Relaxed structures from a DFT study of interstitial C at the asymmetric 64° grain boundary (8 -9 1 12)/(3 2 -5 -18) in hcp Ru

They can include metastable forms and reference structures, such as a clean host or a free molecule. Learned potentials proposed many of the starting structures, and made any amorphous part.

The boundary with its guests taken out again (Ru286), relaxed in r2SCAN:
286
Lattice="10.6408 0 0.0037 1.3638 11.6981 0.0046 0.0086 -5.649 31.5641" pbc="T T T"
Ru 10.721 4.666 0.042
Ru 2.485 3.449 0.227
Ru 3.678 5.821 0.178
Ru 6.097 4.585 0.382
Ru 4.889 2.229 0.467
Ru 8.492 3.369 0.628
Ru 7.293 1.015 0.699
Ru 10.873 2.147 0.827
Ru 11.052 11.495 0.889
Ru 2.668 0.936 1.059
Ru 2.846 10.293 1.144
Ru 5.228 9.063 1.336
Ru 6.419 11.423 1.272
Ru 8.84 10.201 1.476
Ru 7.622 7.857 1.583
Ru 11.243 9.007 1.686
Ru 10.038 6.625 1.77
Ru 3.012 7.77 1.89
Ru 1.804 5.428 1.987
Ru 4.216 4.19 2.119
Ru 5.399 6.553 2.151
Ru 7.784 5.331 2.335
Ru 6.604 2.962 2.438
Ru 10.224 4.1 2.572
Ru 9.019 1.737 2.651
Ru 0.762 0.546 2.831
Ru 1.954 2.911 2.753
Ru 4.427 1.661 3.036
Ru 4.562 11.03 3.121
Ru 6.774 0.468 3.31
Ru 6.949 9.81 3.305
Ru 10.551 10.886 3.431
Ru 9.344 8.579 3.49
Ru 1.143 7.408 3.647
Ru 2.328 9.731 3.763
Ru 4.702 8.52 3.871
Ru 3.502 6.199 3.985
Ru 7.135 7.246 4.123
Ru 5.942 4.916 4.177
Ru 8.328 3.727 4.322
Ru 9.497 6.138 4.252
Ru 3.644 3.729 4.513
Ru 1.333 4.853 4.551
Ru 2.472 1.255 4.677
Ru 10.744 2.555 4.688
Ru 6.135 2.398 5.014
Ru 8.553 1.062 5.131
Ru 4.857 0.122 5.249
Ru 0.261 0.058 5.348
Ru 8.663 10.494 5.295
Ru 11.049 9.419 5.58
Ru 6.386 9.201 5.697
Ru 4.013 10.404 5.73
Ru 2.916 8.078 5.819
Ru 5.221 6.882 5.868
Ru 11.273 6.943 6.022
Ru 8.96 7.989 6.034
Ru 9.996 4.605 6.148
Ru 7.356 5.199 6.348
Ru 3.935 2.565 6.503
Ru 3.121 5.403 6.563
Ru 8.409 2.791 6.772
Ru 1.443 3.332 7.007
Ru 6.778 0.511 7.137
Ru 2.131 0.784 7.077
Ru 0.509 -1.319 7.507
Ru 7.073 7.505 7.517
Ru 6.123 3.09 7.618
Ru 10.41 1.237 7.839
Ru 6.456 10.271 7.838
Ru 0.885 5.722 7.998
Ru 5.416 5.588 8.088
Ru 10.714 8.471 8.101
Ru 4.474 0.98 8.317
Ru 4.649 8.203 8.296
Ru 8.723 -0.743 8.489
Ru 9.817 3.858 8.543
Ru 3.647 3.672 8.716
Ru 9.083 6.389 8.721
Ru 2.716 -0.998 8.842
Ru 7.975 1.878 9.082
Ru 3.093 6.223 9.107
Ru 8.387 9.01 9.18
Ru 1.949 1.691 9.372
Ru 7.358 4.465 9.442
Ru 2.35 8.742 9.519
Ru 6.342 -0.122 9.672
Ru 0.254 -0.338 9.917
Ru 1.356 4.135 9.886
Ru 6.588 7.02 9.925
Ru 5.582 2.478 10.125
Ru 11.24 6.824 10.22
Ru 5.934 9.579 10.296
Ru 10.235 2.189 10.44
Ru 4.899 5.037 10.572
Ru 10.574 9.376 10.57
Ru 3.862 0.466 10.759
Ru 9.529 4.831 10.857
Ru 4.222 7.637 10.946
Ru 8.524 0.221 11.026
Ru 3.218 3.04 11.231
Ru 8.844 7.383 11.214
Ru 2.151 -1.504 11.363
Ru 7.811 2.834 11.494
Ru 2.503 5.644 11.64
Ru 6.792 -1.754 11.668
Ru 1.478 1.053 11.868
Ru 7.133 5.394 11.912
Ru 1.806 8.223 12.045
Ru 6.105 0.835 12.121
Ru 0.768 3.64 12.32
Ru 6.436 7.985 12.356
Ru 10.406 -0.918 12.482
Ru 5.428 3.415 12.589
Ru 10.726 6.233 12.714
Ru 4.389 -1.155 12.763
Ru 9.701 1.653 12.933
Ru 4.724 6.007 13.005
Ru 10.049 8.8 13.131
Ru 3.707 1.42 13.234
Ru 9.02 4.242 13.374
Ru 4.043 8.566 13.434
Ru 7.985 -0.33 13.561
Ru 3.018 4.014 13.671
Ru 8.33 6.822 13.794
Ru 1.991 -0.56 13.871
Ru 7.304 2.247 14.02
Ru 2.324 6.596 14.087
Ru 6.278 -2.304 14.22
Ru 1.3 2.018 14.313
Ru 0.266 -2.534 14.511
Ru 6.615 4.841 14.458
Ru 5.593 0.262 14.659
Ru 11.251 4.611 14.746
Ru 10.22 0.031 14.947
Ru 5.923 7.413 14.88
Ru 4.898 2.848 15.103
Ru 10.556 7.187 15.166
Ru 3.876 -1.713 15.316
Ru 9.533 2.618 15.384
Ru 4.209 5.431 15.543
Ru 8.504 -1.949 15.598
Ru 3.181 0.857 15.749
Ru 8.843 5.203 15.817
Ru 7.815 0.629 16.024
Ru 3.52 8.009 15.968
Ru 2.491 3.442 16.182
Ru 8.148 7.773 16.25
Ru 1.468 -1.127 16.4
Ru 7.126 3.212 16.463
Ru 1.805 6.029 16.619
Ru 6.101 -1.353 16.686
Ru 0.773 1.449 16.82
Ru 6.432 5.798 16.907
Ru 5.409 1.219 17.108
Ru 11.758 8.594 17.055
Ru 10.724 4.042 17.253
Ru 5.746 8.364 17.346
Ru 9.701 -0.536 17.479
Ru 4.72 3.813 17.547
Ru 10.033 6.62 17.695
Ru 3.694 -0.762 17.772
Ru 9.006 2.046 17.895
Ru 4.039 6.39 18.005
Ru 7.981 -2.506 18.132
Ru 3.004 1.818 18.192
Ru 8.317 4.64 18.332
Ru 1.976 -2.74 18.435
Ru 7.3 0.053 18.561
Ru 2.323 4.407 18.633
Ru 7.635 7.215 18.803
Ru 1.299 -0.173 18.852
Ru 6.596 2.645 18.977
Ru 1.618 6.978 19.084
Ru 5.588 -1.925 19.21
Ru 11.256 2.42 19.246
Ru 5.919 5.225 19.445
Ru 10.218 -2.163 19.521
Ru 4.891 0.667 19.654
Ru 10.546 5.008 19.698
Ru 9.521 0.416 19.926
Ru 5.232 7.814 19.898
Ru 4.213 3.226 20.072
Ru 9.873 7.564 20.203
Ru 8.806 3.02 20.335
Ru 3.181 -1.323 20.352
Ru 3.5 5.839 20.54
Ru 7.802 -1.577 20.62
Ru 2.496 1.229 20.709
Ru 8.162 5.594 20.807
Ru 1.45 -3.316 20.996
Ru 7.125 1.023 20.994
Ru 1.789 3.871 21.126
Ru 6.091 -3.519 21.27
Ru 0.784 -0.764 21.347
Ru 6.442 3.583 21.441
Ru 5.437 -0.96 21.641
Ru 11.77 6.398 21.649
Ru 10.669 1.925 21.68
Ru 5.682 6.182 21.894
Ru 9.674 -2.682 22.047
Ru 4.667 1.595 22.124
Ru 10.075 4.369 22.194
Ru 3.637 -2.95 22.386
Ru 8.931 -0.163 22.459
Ru 4.049 4.182 22.484
Ru 9.308 7.059 22.724
Ru 2.941 -0.329 22.845
Ru 8.377 2.388 22.85
Ru 2.207 2.202 23.023
Ru 3.302 6.803 23.077
Ru 7.55 5.08 23.249
Ru 7.376 -2.143 23.27
Ru 1.31 -2.411 23.465
Ru 6.608 0.472 23.478
Ru 11.139 0.338 23.568
Ru 5.568 -4.21 23.728
Ru 1.614 4.824 23.727
Ru 5.901 2.97 23.948
Ru 4.952 -1.445 24.049
Ru 11.515 7.379 24.06
Ru 5.246 5.549 24.429
Ru 9.893 5.276 24.489
Ru 10.582 2.729 24.559
Ru 3.615 3.269 24.794
Ru 8.903 0.657 25.003
Ru 8.089 3.495 25.063
Ru 4.668 0.862 25.218
Ru 2.028 1.455 25.418
Ru 3.064 -1.929 25.532
Ru 0.751 -0.883 25.544
Ru 9.109 -2.018 25.747
Ru 6.804 -0.822 25.698
Ru 8.011 -4.344 25.836
Ru 5.638 -3.14 25.869
Ru 0.975 -3.359 25.986
Ru 11.763 6.002 26.218
Ru 3.361 -4.434 26.271
Ru 7.168 5.938 26.317
Ru 3.471 4.999 26.435
Ru 5.889 3.662 26.552
Ru 1.28 3.505 26.878
Ru 9.552 4.805 26.889
Ru 10.692 1.207 27.015
Ru 8.38 2.331 27.053
Ru 3.696 2.333 27.244
Ru 2.527 -0.077 27.314
Ru 4.89 -1.186 27.443
Ru 6.082 1.144 27.389
Ru 8.522 -0.138 27.581
Ru 7.323 -2.459 27.695
Ru 9.696 -3.671 27.803
Ru 10.881 -1.348 27.92
Ru 1.473 -4.826 28.135
Ru 2.68 -2.519 28.076
Ru 5.075 -3.75 28.261
Ru 5.25 5.592 28.256
Ru 7.462 -4.97 28.445
Ru 7.597 4.4 28.53
Ru 11.263 5.514 28.735
Ru 10.07 3.149 28.813
Ru 3.005 4.323 28.915
Ru 1.8 1.96 28.994
Ru 5.42 3.098 29.128
Ru 4.24 0.729 29.231
Ru 6.625 -0.492 29.415
Ru 7.809 1.87 29.447
Ru 10.22 0.632 29.579
Ru 9.012 -1.71 29.676
Ru 1.986 -0.565 29.796
Ru 0.781 -2.947 29.88
Ru 4.402 -1.797 29.983
Ru 3.184 -4.141 30.09
Ru 6.796 -3.003 30.23
Ru 5.605 -5.363 30.294
Ru 9.178 -4.233 30.422
Ru 9.356 5.124 30.507
Ru 0.973 -5.435 30.677
Ru 1.151 3.913 30.739
Ru 3.533 2.691 30.938
Ru 4.731 5.045 30.867
Ru 7.135 3.831 31.099
Ru 5.927 1.475 31.184
Ru 9.539 2.611 31.339
Ru 8.346 0.239 31.388
Ru 1.303 1.394 31.524
